Relaxed structures from a DFT study of P substituting for Si at the coincidence interface of C54 TiSi2(001) with Ru(0001)

They can include metastable forms and reference structures, such as a clean host or a free molecule. Learned potentials proposed many of the starting structures, and made any amorphous part.

A periodic cell (PRu48Si55Ti28), relaxed in r2SCAN with the first 24 atoms held:
132
Lattice="9.5153 0 0 4.7153 8.2648 0 -1.969 -2.0813 23.2306" pbc="T T T"
Ru 2.445 -1.379 18.909
Ru 7.202 -1.379 18.909
Ru 4.803 2.753 18.909
Ru 9.56 2.753 18.909
Ru 0.071 0.02 18.952
Ru 4.828 0.02 18.952
Ru 2.451 1.391 18.99
Ru 7.209 1.391 18.99
Ru 2.429 4.152 18.952
Ru 7.186 4.152 18.952
Ru 4.808 5.523 18.99
Ru 9.566 5.523 18.99
Si -0.658 -1.303 20.881
Si 4.1 -1.303 20.881
Si 1.756 -0.006 20.886
Si 6.514 -0.006 20.886
Si 1.7 2.829 20.881
Si 6.458 2.829 20.881
Si 4.114 4.127 20.886
Si 8.872 4.127 20.886
Ti 4.128 1.396 21.057
Ti 8.885 1.396 21.057
Ti 6.485 5.529 21.057
Ti 11.243 5.529 21.057
Si 0.182 0.099 2.032
Si 4.941 0.1 2.03
Ti 2.598 1.493 2.04
Ti 7.357 1.493 2.04
Si 5.008 2.892 2.034
Si 9.771 2.89 2.034
Si 2.542 4.23 2.028
Si 7.296 4.233 2.025
Ti 4.952 5.628 2.042
Ti 9.712 5.625 2.039
Si 7.367 7.024 2.035
Si 12.125 7.023 2.038
Si 3.82 0.825 4.168
Si 8.581 0.822 4.175
Si 1.371 2.163 4.166
Si 6.13 2.176 4.152
Ti 3.772 3.563 4.171
Ti 8.53 3.562 4.161
Si 6.175 4.956 4.164
Si 10.938 4.953 4.16
Si 3.729 6.305 4.177
Si 8.487 6.3 4.163
Ti 6.133 7.695 4.169
Ti 10.889 7.694 4.171
Ti 8.534 -0.563 6.335
Si 1.442 0.836 6.302
Si 6.195 0.852 6.28
Si 3.735 2.154 6.306
Si 8.504 2.177 6.288
Ti 6.146 3.559 6.288
Ti 10.912 3.561 6.291
Si 3.801 4.974 6.304
Si 8.562 4.967 6.295
Si 6.112 6.282 6.296
Si 10.833 6.26 6.285
Ti 8.514 7.697 6.293
Si 2.57 0.07 8.421
P 7.286 0.067 8.376
Si 2.603 2.902 8.429
Si 7.374 2.965 8.43
Si 4.919 4.192 8.418
Si 9.692 4.191 8.42
Si 5.033 7.013 8.436
Si 9.713 7.023 8.426
Ti 4.994 1.471 8.452
Ti 9.688 1.458 8.46
Ti 7.332 5.616 8.462
Ti 12.09 5.668 8.46
Ti 7.271 1.43 10.435
Ti 2.511 1.487 10.509
Ti 4.858 5.602 10.509
Ti 9.617 5.611 10.506
Si 0.136 0.098 10.691
Si 4.855 0.105 10.68
Si 4.921 2.771 10.673
Si 9.65 2.781 10.678
Si 2.461 4.23 10.667
Si 7.23 4.236 10.683
Si 7.258 6.924 10.681
Si 12.009 6.856 10.729
Ru 1.671 0.009 12.577
Ru 6.426 0.014 12.551
Ru 8.763 1.379 12.643
Ru 6.42 2.745 12.595
Ru 1.649 2.752 12.612
Ru 4.019 4.136 12.559
Ru 8.781 4.141 12.575
Ru 4.018 6.883 12.62
Ru 8.766 6.882 12.612
Ru 4.016 1.374 12.653
Ru 6.373 5.51 12.658
Ru 11.128 5.494 12.666
Ru 0.073 0.013 14.749
Ru 4.833 0.008 14.749
Ru 2.437 1.381 14.727
Ru 7.193 1.379 14.72
Ru 4.816 2.757 14.74
Ru 9.568 2.751 14.745
Ru 7.187 4.137 14.747
Ru 4.793 5.509 14.726
Ru 9.548 5.513 14.731
Ru 7.169 6.887 14.749
Ru 11.925 6.889 14.745
Ru 2.434 4.136 14.752
Ru -0.714 -1.374 16.811
Ru 4.043 -1.373 16.814
Ru 1.662 0.006 16.812
Ru 6.421 0.007 16.81
Ru 4.02 1.38 16.836
Ru 8.774 1.38 16.838
Ru 1.643 2.757 16.813
Ru 6.402 2.756 16.811
Ru 4.021 4.137 16.812
Ru 8.777 4.137 16.811
Ru 6.377 5.51 16.838
Ru 11.135 5.51 16.838
Si 0.576 -1.971 23.145
Si 5.333 -1.971 23.145
Ti 2.999 -0.585 23.103
Ti 7.756 -0.585 23.103
Si 0.663 0.795 23.134
Si 5.421 0.796 23.135
Si 2.933 2.164 23.144
Si 7.69 2.162 23.144
Ti 5.357 3.548 23.102
Ti 10.114 3.547 23.103
Si 3.022 4.928 23.135
Si 7.779 4.928 23.134

A periodic cell (PRu48Si55Ti28), relaxed in r2SCAN with the first 24 atoms held:
132
Lattice="9.5153 0 0 4.7153 8.2648 0 -1.969 -2.0813 23.2306" pbc="T T T"
Ru 2.445 -1.379 18.909
Ru 7.202 -1.379 18.909
Ru 4.803 2.753 18.909
Ru 9.56 2.753 18.909
Ru 0.071 0.02 18.952
Ru 4.828 0.02 18.952
Ru 2.451 1.391 18.99
Ru 7.209 1.391 18.99
Ru 2.429 4.152 18.952
Ru 7.186 4.152 18.952
Ru 4.808 5.523 18.99
Ru 9.566 5.523 18.99
Si -0.658 -1.303 20.881
Si 4.1 -1.303 20.881
Si 1.756 -0.006 20.886
Si 6.514 -0.006 20.886
Si 1.7 2.829 20.881
Si 6.458 2.829 20.881
Si 4.114 4.127 20.886
Si 8.872 4.127 20.886
Ti 4.128 1.396 21.057
Ti 8.885 1.396 21.057
Ti 6.485 5.529 21.057
Ti 11.243 5.529 21.057
Si 0.182 0.085 2.032
Si 4.94 0.084 2.029
Ti 2.597 1.48 2.039
Ti 7.356 1.478 2.043
Si 5.011 2.875 2.031
Si 9.766 2.878 2.035
Si 2.537 4.219 2.028
Si 7.3 4.216 2.028
Ti 4.952 5.612 2.04
Ti 9.711 5.612 2.04
Si 7.366 7.008 2.037
Si 12.125 7.009 2.037
Si 3.815 0.799 4.165
Si 8.574 0.796 4.178
Si 1.364 2.146 4.161
Si 6.127 2.145 4.164
Ti 3.768 3.536 4.161
Ti 8.527 3.536 4.172
Si 6.173 4.924 4.154
Si 10.931 4.936 4.167
Si 3.722 6.278 4.173
Si 8.483 6.276 4.169
Ti 6.126 7.67 4.171
Ti 10.883 7.669 4.169
Si 1.471 0.837 6.284
Si 6.194 0.82 6.289
Si 3.743 2.132 6.3
Si 8.505 2.128 6.311
Ti 6.157 3.542 6.289
Ti 10.906 3.541 6.29
Si 3.802 4.922 6.281
Si 8.568 4.947 6.304
Si 6.108 6.246 6.285
Si 10.862 6.264 6.304
Ti 8.502 7.669 6.296
Ti 13.281 7.663 6.333
Si 2.579 0.057 8.427
Si 7.262 0.071 8.419
Si 2.604 2.891 8.429
Si 7.378 2.892 8.431
Si 4.917 4.115 8.42
Si 9.694 4.183 8.42
P 4.991 7.018 8.387
Si 9.727 7.013 8.432
Ti 9.731 1.415 8.464
Ti 4.972 1.466 8.462
Ti 7.303 5.614 8.46
Ti 12.128 5.623 8.451
Ti 4.875 5.649 10.433
Ti 2.504 1.471 10.509
Ti 7.261 1.475 10.512
Ti 9.624 5.592 10.508
Si 4.869 0.103 10.679
Si 0.108 0.158 10.72
Si 4.905 2.786 10.683
Si 9.663 2.798 10.669
Si 7.218 4.246 10.676
Si 2.487 4.254 10.668
Si 7.283 6.926 10.693
Si 12.007 6.919 10.685
Ru 1.67 0.021 12.586
Ru 6.42 0.021 12.573
Ru 1.651 2.764 12.605
Ru 6.411 2.764 12.61
Ru 4.028 4.158 12.555
Ru 8.778 4.15 12.569
Ru 6.363 5.518 12.643
Ru 4.019 6.891 12.589
Ru 8.774 6.895 12.614
Ru 4.015 1.383 12.66
Ru 8.771 1.399 12.669
Ru 11.131 5.518 12.65
Ru 0.071 0.013 14.748
Ru 2.435 1.389 14.727
Ru 7.189 1.387 14.73
Ru 4.809 2.766 14.745
Ru 9.572 2.768 14.749
Ru 2.435 4.148 14.745
Ru 7.189 4.152 14.748
Ru 4.793 5.519 14.72
Ru 9.552 5.518 14.726
Ru 7.168 6.89 14.746
Ru 11.93 6.895 14.743
Ru 4.831 0.016 14.752
Ru -0.713 -1.372 16.811
Ru 4.043 -1.371 16.813
Ru 1.663 0.01 16.811
Ru 6.421 0.009 16.812
Ru 4.019 1.384 16.838
Ru 8.777 1.384 16.838
Ru 1.644 2.764 16.813
Ru 6.4 2.764 16.811
Ru 4.021 4.144 16.811
Ru 8.777 4.143 16.812
Ru 6.375 5.515 16.838
Ru 11.135 5.516 16.836
Si 0.572 -1.982 23.146
Si 5.329 -1.982 23.146
Ti 2.995 -0.597 23.102
Ti 7.752 -0.597 23.103
Si 0.66 0.784 23.134
Si 5.418 0.782 23.134
Si 2.93 2.15 23.145
Si 7.687 2.151 23.145
Ti 5.352 3.536 23.103
Ti 10.11 3.536 23.103
Si 3.018 4.917 23.136
Si 7.775 4.916 23.135

A periodic cell (PRu48Si55Ti28), relaxed in r2SCAN with the first 24 atoms held:
132
Lattice="9.5153 0 0 4.7153 8.2648 0 -1.969 -2.0813 23.2306" pbc="T T T"
Ru 2.445 -1.379 18.909
Ru 7.202 -1.379 18.909
Ru 4.803 2.753 18.909
Ru 9.56 2.753 18.909
Ru 0.071 0.02 18.952
Ru 4.828 0.02 18.952
Ru 2.451 1.391 18.99
Ru 7.209 1.391 18.99
Ru 2.429 4.152 18.952
Ru 7.186 4.152 18.952
Ru 4.808 5.523 18.99
Ru 9.566 5.523 18.99
Si -0.658 -1.303 20.881
Si 4.1 -1.303 20.881
Si 1.756 -0.006 20.886
Si 6.514 -0.006 20.886
Si 1.7 2.829 20.881
Si 6.458 2.829 20.881
Si 4.114 4.127 20.886
Si 8.872 4.127 20.886
Ti 4.128 1.396 21.057
Ti 8.885 1.396 21.057
Ti 6.485 5.529 21.057
Ti 11.243 5.529 21.057
Si 0.185 0.104 2.029
Si 4.942 0.104 2.028
Ti 2.6 1.498 2.039
Ti 7.357 1.498 2.038
Si 5.011 2.896 2.034
Si 9.771 2.895 2.035
Si 2.542 4.235 2.03
Si 7.3 4.236 2.029
Ti 4.958 5.63 2.039
Ti 9.716 5.63 2.04
Si 7.372 7.028 2.035
Si 12.13 7.028 2.033
Si 3.823 0.833 4.164
Si 8.579 0.834 4.165
Si 1.378 2.176 4.167
Si 6.135 2.181 4.161
Ti 3.776 3.57 4.171
Ti 8.536 3.57 4.167
Si 6.182 4.965 4.168
Si 10.94 4.964 4.169
Si 3.733 6.303 4.165
Si 8.491 6.305 4.167
Ti 6.134 7.7 4.166
Ti 10.893 7.698 4.164
Ti 3.803 -0.561 6.292
Ti 8.566 -0.562 6.282
Si 1.453 0.846 6.294
Si 6.198 0.849 6.279
Si 3.751 2.165 6.3
Si 8.509 2.168 6.303
Ti 6.155 3.573 6.296
Ti 10.913 3.571 6.296
Si 3.802 4.984 6.311
Si 8.571 4.978 6.3
Si 6.111 6.295 6.3
Si 10.872 6.296 6.31
Si 2.576 0.073 8.416
Si 7.325 0.126 8.35
Si 2.623 2.916 8.425
Si 7.381 2.925 8.44
Si 4.931 4.216 8.426
Si 9.689 4.214 8.425
Si 4.992 7.056 8.425
Si 9.728 7.058 8.421
Ti 4.984 1.505 8.453
Ti 9.739 1.499 8.46
Ti 7.333 5.624 8.46
Ti 12.094 5.666 8.519
Ti 7.256 1.446 10.499
Ti 2.507 1.488 10.5
Ti 4.844 5.639 10.506
Ti 9.663 5.647 10.509
Si 0.158 0.144 10.672
Si 4.818 0.144 10.669
Si 4.908 2.799 10.679
Si 9.654 2.8 10.685
Si 2.473 4.164 10.682
Si 7.237 4.257 10.68
Si 7.267 6.923 10.68
P 12.013 6.829 10.763
Ru 6.416 0.002 12.525
Ru 1.67 0.008 12.581
Ru 8.773 1.376 12.647
Ru 1.648 2.74 12.627
Ru 6.417 2.749 12.597
Ru 4.026 4.134 12.574
Ru 8.782 4.147 12.569
Ru 4.013 6.887 12.602
Ru 8.762 6.883 12.616
Ru 4.011 1.374 12.665
Ru 6.369 5.507 12.655
Ru 11.135 5.487 12.652
Ru 0.071 0.006 14.745
Ru 4.837 0.006 14.744
Ru 2.436 1.376 14.736
Ru 7.189 1.371 14.717
Ru 4.816 2.754 14.746
Ru 9.564 2.754 14.749
Ru 7.189 4.137 14.746
Ru 4.79 5.515 14.725
Ru 9.552 5.512 14.726
Ru 2.433 4.135 14.753
Ru 7.167 6.883 14.75
Ru 11.925 6.887 14.75
Ru -0.715 -1.375 16.813
Ru 4.043 -1.374 16.815
Ru 1.659 0.003 16.813
Ru 6.421 0.007 16.811
Ru 4.022 1.377 16.838
Ru 8.774 1.378 16.838
Ru 1.642 2.757 16.814
Ru 6.402 2.755 16.81
Ru 4.023 4.137 16.814
Ru 8.777 4.138 16.811
Ru 6.375 5.509 16.837
Ru 11.134 5.51 16.839
Si 0.578 -1.967 23.145
Si 5.335 -1.968 23.145
Ti 3.001 -0.582 23.102
Ti 7.758 -0.582 23.103
Si 0.666 0.799 23.134
Si 5.423 0.799 23.134
Si 2.936 2.165 23.145
Si 7.693 2.165 23.145
Ti 5.358 3.551 23.103
Ti 10.116 3.55 23.103
Si 3.023 4.932 23.134
Si 7.781 4.931 23.134

A periodic cell (PRu48Si55Ti28), relaxed in r2SCAN with the first 24 atoms held:
132
Lattice="9.5153 0 0 4.7153 8.2648 0 -1.969 -2.0813 23.2306" pbc="T T T"
Ru 2.445 -1.379 18.909
Ru 7.202 -1.379 18.909
Ru 4.803 2.753 18.909
Ru 9.56 2.753 18.909
Ru 0.071 0.02 18.952
Ru 4.828 0.02 18.952
Ru 2.451 1.391 18.99
Ru 7.209 1.391 18.99
Ru 2.429 4.152 18.952
Ru 7.186 4.152 18.952
Ru 4.808 5.523 18.99
Ru 9.566 5.523 18.99
Si -0.658 -1.303 20.881
Si 4.1 -1.303 20.881
Si 1.756 -0.006 20.886
Si 6.514 -0.006 20.886
Si 1.7 2.829 20.881
Si 6.458 2.829 20.881
Si 4.114 4.127 20.886
Si 8.872 4.127 20.886
Ti 4.128 1.396 21.057
Ti 8.885 1.396 21.057
Ti 6.485 5.529 21.057
Ti 11.243 5.529 21.057
Si 0.185 0.089 2.029
Si 4.941 0.09 2.029
Ti 2.599 1.484 2.039
Ti 7.356 1.484 2.039
Si 5.012 2.881 2.035
Si 9.77 2.881 2.035
Si 2.541 4.222 2.029
Si 7.298 4.222 2.028
Ti 4.956 5.616 2.039
Ti 9.714 5.617 2.04
Si 7.37 7.014 2.036
Si 12.127 7.013 2.035
Si 3.818 0.809 4.168
Si 8.576 0.803 4.162
Si 6.132 2.149 4.166
Si 1.373 2.152 4.165
Ti 3.773 3.546 4.167
Ti 8.531 3.548 4.165
Si 6.176 4.944 4.167
Si 10.935 4.943 4.168
Si 3.729 6.286 4.167
Si 8.487 6.284 4.168
Ti 6.131 7.677 4.171
Ti 10.887 7.677 4.168
Si 1.448 0.821 6.296
Si 6.208 0.818 6.3
Si 3.748 2.14 6.3
Si 8.52 2.134 6.286
Ti 6.151 3.548 6.286
Ti 10.91 3.547 6.293
Si 3.801 4.958 6.293
Si 8.558 4.955 6.304
Si 6.11 6.268 6.314
Si 10.859 6.272 6.303
Ti 8.514 7.681 6.294
Ti 13.271 7.678 6.297
Si 7.325 0.043 8.437
Si 2.571 0.054 8.415
Si 7.389 2.843 8.363
Si 2.616 2.896 8.431
Si 4.894 4.178 8.4
Si 9.685 4.18 8.415
Si 4.972 7.02 8.434
Si 9.73 7.021 8.433
Ti 4.981 1.474 8.461
Ti 9.734 1.468 8.46
Ti 7.328 5.571 8.51
Ti 12.086 5.607 8.459
Ti 2.509 1.469 10.502
Ti 7.263 1.528 10.505
Ti 4.902 5.586 10.502
Ti 9.587 5.589 10.506
Si 0.104 0.102 10.684
Si 4.882 0.111 10.678
Si 4.857 2.764 10.681
Si 9.708 2.758 10.683
Si 2.47 4.245 10.676
P 7.223 4.296 10.73
Si 12.023 6.908 10.684
Si 7.268 7.008 10.675
Ru 8.779 4.142 12.546
Ru 1.66 0.026 12.59
Ru 6.428 0.018 12.56
Ru 1.658 2.758 12.624
Ru 6.399 2.761 12.598
Ru 4.018 4.147 12.568
Ru 6.379 5.523 12.646
Ru 4.015 6.886 12.605
Ru 8.769 6.897 12.611
Ru 4.011 1.38 12.664
Ru 8.771 1.379 12.653
Ru 11.124 5.514 12.652
Ru 2.435 1.387 14.736
Ru 7.189 1.389 14.722
Ru 4.812 2.761 14.745
Ru 9.566 2.764 14.742
Ru 4.795 5.516 14.724
Ru 9.546 5.511 14.722
Ru 7.168 6.892 14.745
Ru 11.927 6.893 14.742
Ru 0.069 0.012 14.752
Ru 4.835 0.011 14.75
Ru 2.429 4.149 14.753
Ru 7.188 4.145 14.753
Ru -0.715 -1.373 16.812
Ru 4.044 -1.372 16.813
Ru 1.661 0.007 16.813
Ru 6.421 0.009 16.811
Ru 4.021 1.382 16.839
Ru 8.775 1.381 16.838
Ru 1.64 2.763 16.814
Ru 6.401 2.76 16.813
Ru 4.02 4.141 16.813
Ru 8.777 4.141 16.812
Ru 6.376 5.514 16.839
Ru 11.132 5.515 16.837
Si 0.573 -1.978 23.145
Si 5.331 -1.979 23.145
Ti 2.997 -0.593 23.103
Ti 7.754 -0.593 23.102
Si 0.662 0.788 23.134
Si 5.42 0.788 23.135
Si 2.932 2.154 23.145
Si 7.689 2.154 23.146
Ti 5.354 3.54 23.103
Ti 10.112 3.539 23.103
Si 3.019 4.92 23.134
Si 7.777 4.92 23.135

A slab (PRu48Si55Ti28), relaxed in r2SCAN with the first 24 atoms held:
132
Lattice="9.5153 0 0 4.7153 8.2648 0 0 0 34.15" pbc="T T F"
Ru 4.803 2.753 12.722
Ru 9.56 2.753 12.722
Ru 7.16 6.886 12.722
Ru 11.917 6.886 12.722
Ru 0.071 0.02 12.765
Ru 4.828 0.02 12.765
Ru 2.451 1.391 12.802
Ru 7.209 1.391 12.802
Ru 2.429 4.152 12.765
Ru 7.186 4.152 12.765
Ru 4.808 5.523 12.802
Ru 9.566 5.523 12.802
Si 1.7 2.829 14.694
Si 6.458 2.829 14.694
Si 4.114 4.127 14.698
Si 8.872 4.127 14.698
Si 4.057 6.962 14.694
Si 8.815 6.962 14.694
Si 6.471 8.259 14.698
Si 11.229 8.259 14.698
Ti 4.128 1.396 14.869
Ti 8.885 1.396 14.869
Ti 6.485 5.529 14.869
Ti 11.243 5.529 14.869
Ru 1.663 0.003 6.504
Ru 6.421 0.004 6.504
Ru 4.032 1.383 6.506
Ru 8.79 1.383 6.506
Ru 1.649 2.764 6.504
Ru 6.407 2.764 6.504
Ru 4.021 4.136 6.504
Ru 8.779 4.136 6.504
Ru 6.39 5.515 6.506
Ru 11.147 5.515 6.506
Ru 4.007 6.897 6.504
Ru 8.765 6.897 6.504
Ru 0.073 0.011 8.525
Ru 4.831 0.011 8.525
Ru 2.445 1.387 8.525
Ru 7.203 1.387 8.524
Ru 4.816 2.761 8.523
Ru 9.574 2.761 8.523
Ru 2.431 4.144 8.525
Ru 7.188 4.144 8.525
Ru 4.803 5.519 8.524
Ru 9.561 5.519 8.524
Ru 7.174 6.894 8.523
Ru 11.931 6.894 8.523
Ru 1.664 0.004 10.62
Ru 6.421 0.004 10.62
Ru 4.026 1.385 10.639
Ru 8.784 1.385 10.638
Ru 1.639 2.765 10.62
Ru 6.396 2.765 10.62
Ru 4.022 4.136 10.619
Ru 8.779 4.136 10.619
Ru 6.384 5.517 10.639
Ru 11.141 5.517 10.639
Ru 3.996 6.897 10.619
Ru 8.754 6.897 10.62
Si 0.666 0.8 16.946
Si 5.425 0.799 16.947
Ti 5.359 3.551 16.914
Ti 10.117 3.55 16.916
Si 3.024 4.929 16.947
Si 7.781 4.929 16.947
Ti 7.717 7.684 16.917
Ti 12.474 7.683 16.916
Si 2.936 2.165 16.958
Si 7.693 2.166 16.959
Si 5.292 6.295 16.958
Si 10.051 6.294 16.958
Si 3.044 0.809 19.081
Si 7.801 0.809 19.078
Si 5.333 2.152 19.071
Si 10.089 2.152 19.076
Ti 2.991 3.546 19.09
Ti 7.75 3.547 19.09
Si 5.406 4.942 19.079
Si 10.167 4.941 19.083
Si 7.695 6.286 19.072
Si 12.452 6.286 19.076
Ti 5.347 7.679 19.081
Ti 10.107 7.677 19.08
Si 4.173 0.086 21.203
Si 8.923 0.092 21.205
Ti 1.811 1.489 21.215
Ti 6.566 1.484 21.209
Si 4.219 2.88 21.217
Si 8.977 2.877 21.224
Si 6.516 4.206 21.22
Si 11.276 4.212 21.227
Ti 4.167 5.603 21.215
Ti 8.921 5.602 21.21
Si 6.564 6.996 21.201
Si 11.323 6.998 21.207
Si 1.793 0.077 23.31
Si 6.526 0.091 23.326
Ti 4.171 1.483 23.327
Ti 8.919 1.475 23.347
Ti 6.562 5.608 23.33
Ti 11.318 5.617 23.347
Si 4.188 7.005 23.313
Si 8.943 7.005 23.315
Si 1.828 2.887 23.381
Si 6.59 2.883 23.372
Si 4.154 4.195 23.378
Si 8.901 4.201 23.372
Si 0.662 0.799 25.424
Si 5.407 0.809 25.414
Si 5.327 6.263 25.434
Ti 7.717 7.672 25.442
Ti 12.495 7.667 25.43
Si 2.985 2.132 25.524
Si 7.718 2.111 25.538
Si 7.764 4.95 25.502
Si 3.013 4.96 25.515
Si 10.085 6.352 25.454
Ti 5.376 3.535 25.586
Ti 10.131 3.583 25.574
Ti 5.406 7.676 27.545
Si 3.005 0.792 27.628
Si 10.125 1.942 27.56
Ti 2.96 3.548 27.617
Ti 7.774 3.514 27.602
Si 10.196 5.276 27.642
Si 7.795 6.283 27.616
Si 12.539 6.345 27.641
Ti 10.132 7.834 27.56
Si 7.894 0.664 27.711
Si 5.489 5.22 27.664
P 5.358 3.081 28.146

A slab (PRu48Si55Ti28), relaxed in r2SCAN with the first 24 atoms held:
132
Lattice="9.5153 0 0 4.7153 8.2648 0 0 0 34.15" pbc="T T F"
Ru 4.803 2.753 12.722
Ru 9.56 2.753 12.722
Ru 7.16 6.886 12.722
Ru 11.917 6.886 12.722
Ru 0.071 0.02 12.765
Ru 4.828 0.02 12.765
Ru 2.451 1.391 12.802
Ru 7.209 1.391 12.802
Ru 2.429 4.152 12.765
Ru 7.186 4.152 12.765
Ru 4.808 5.523 12.802
Ru 9.566 5.523 12.802
Si 1.7 2.829 14.694
Si 6.458 2.829 14.694
Si 4.114 4.127 14.698
Si 8.872 4.127 14.698
Si 4.057 6.962 14.694
Si 8.815 6.962 14.694
Si 6.471 8.259 14.698
Si 11.229 8.259 14.698
Ti 4.128 1.396 14.869
Ti 8.885 1.396 14.869
Ti 6.485 5.529 14.869
Ti 11.243 5.529 14.869
Ru 1.663 0.003 6.504
Ru 6.421 0.004 6.504
Ru 4.032 1.383 6.506
Ru 8.79 1.383 6.506
Ru 1.649 2.764 6.504
Ru 6.407 2.764 6.504
Ru 4.021 4.136 6.504
Ru 8.778 4.136 6.504
Ru 6.389 5.515 6.506
Ru 11.147 5.515 6.506
Ru 4.007 6.897 6.504
Ru 8.765 6.897 6.504
Ru 0.073 0.011 8.526
Ru 4.831 0.011 8.525
Ru 2.446 1.387 8.525
Ru 7.203 1.387 8.525
Ru 4.816 2.761 8.523
Ru 9.574 2.761 8.523
Ru 2.431 4.144 8.525
Ru 7.188 4.144 8.525
Ru 4.803 5.519 8.525
Ru 9.561 5.519 8.524
Ru 7.174 6.894 8.523
Ru 11.931 6.894 8.523
Ru 1.664 0.004 10.62
Ru 6.421 0.004 10.619
Ru 4.026 1.385 10.639
Ru 8.784 1.385 10.639
Ru 1.639 2.765 10.62
Ru 6.397 2.765 10.62
Ru 4.021 4.136 10.62
Ru 8.779 4.136 10.619
Ru 6.384 5.517 10.639
Ru 11.142 5.517 10.639
Ru 3.996 6.897 10.62
Ru 8.754 6.897 10.62
Si 0.666 0.798 16.947
Si 5.423 0.797 16.947
Ti 5.359 3.551 16.914
Ti 10.116 3.55 16.918
Si 3.024 4.929 16.947
Si 7.781 4.931 16.948
Ti 7.716 7.682 16.917
Ti 12.475 7.683 16.914
Si 2.935 2.163 16.959
Si 7.693 2.165 16.958
Si 5.293 6.295 16.958
Si 10.051 6.297 16.959
Si 3.048 0.81 19.082
Si 7.804 0.809 19.075
Si 5.333 2.152 19.07
Si 10.093 2.151 19.076
Ti 2.991 3.546 19.087
Ti 7.749 3.545 19.087
Si 5.406 4.942 19.079
Si 10.16 4.943 19.083
Si 7.693 6.283 19.077
Si 12.452 6.284 19.069
Ti 5.351 7.678 19.084
Ti 10.106 7.678 19.087
Si 4.167 0.085 21.215
Si 8.922 0.084 21.203
Ti 1.809 1.475 21.218
Ti 6.566 1.482 21.205
Si 4.216 2.872 21.213
Si 8.971 2.871 21.213
Si 6.521 4.213 21.215
Si 11.28 4.221 21.211
Ti 4.166 5.604 21.21
Ti 8.922 5.61 21.221
Si 6.568 7.001 21.215
Si 11.329 7.002 21.208
Si 1.808 0.067 23.35
Si 6.539 0.075 23.311
Ti 4.193 1.482 23.342
Ti 8.944 1.467 23.333
Si 1.817 2.892 23.331
Si 8.908 4.196 23.344
Ti 6.56 5.606 23.34
Ti 11.31 5.616 23.34
Si 4.192 7.01 23.317
Si 6.602 2.88 23.355
Si 4.151 4.205 23.351
Si 8.941 7.019 23.36
Si 2.926 2.185 25.423
Si 5.327 6.296 25.442
Ti 12.473 7.665 25.442
Si 0.664 0.806 25.465
Si 5.418 0.8 25.46
Si 7.74 2.088 25.468
Ti 5.352 3.525 25.546
Ti 10.123 3.549 25.519
Si 7.763 4.865 25.479
Si 3.007 4.975 25.48
Si 10.066 6.269 25.492
Ti 7.729 7.643 25.554
Si 2.964 1.005 27.533
Si 9.976 2.04 27.603
P 5.205 2.098 27.619
Ti 7.592 3.373 27.588
Ti 3.047 3.563 27.556
Si 5.362 5.127 27.588
Si 10.245 5.079 27.644
Si 7.792 5.978 27.642
Ti 5.477 7.669 27.582
Ti 10.11 7.759 27.584
Si 12.552 6.351 27.667
Si 7.914 0.515 27.768
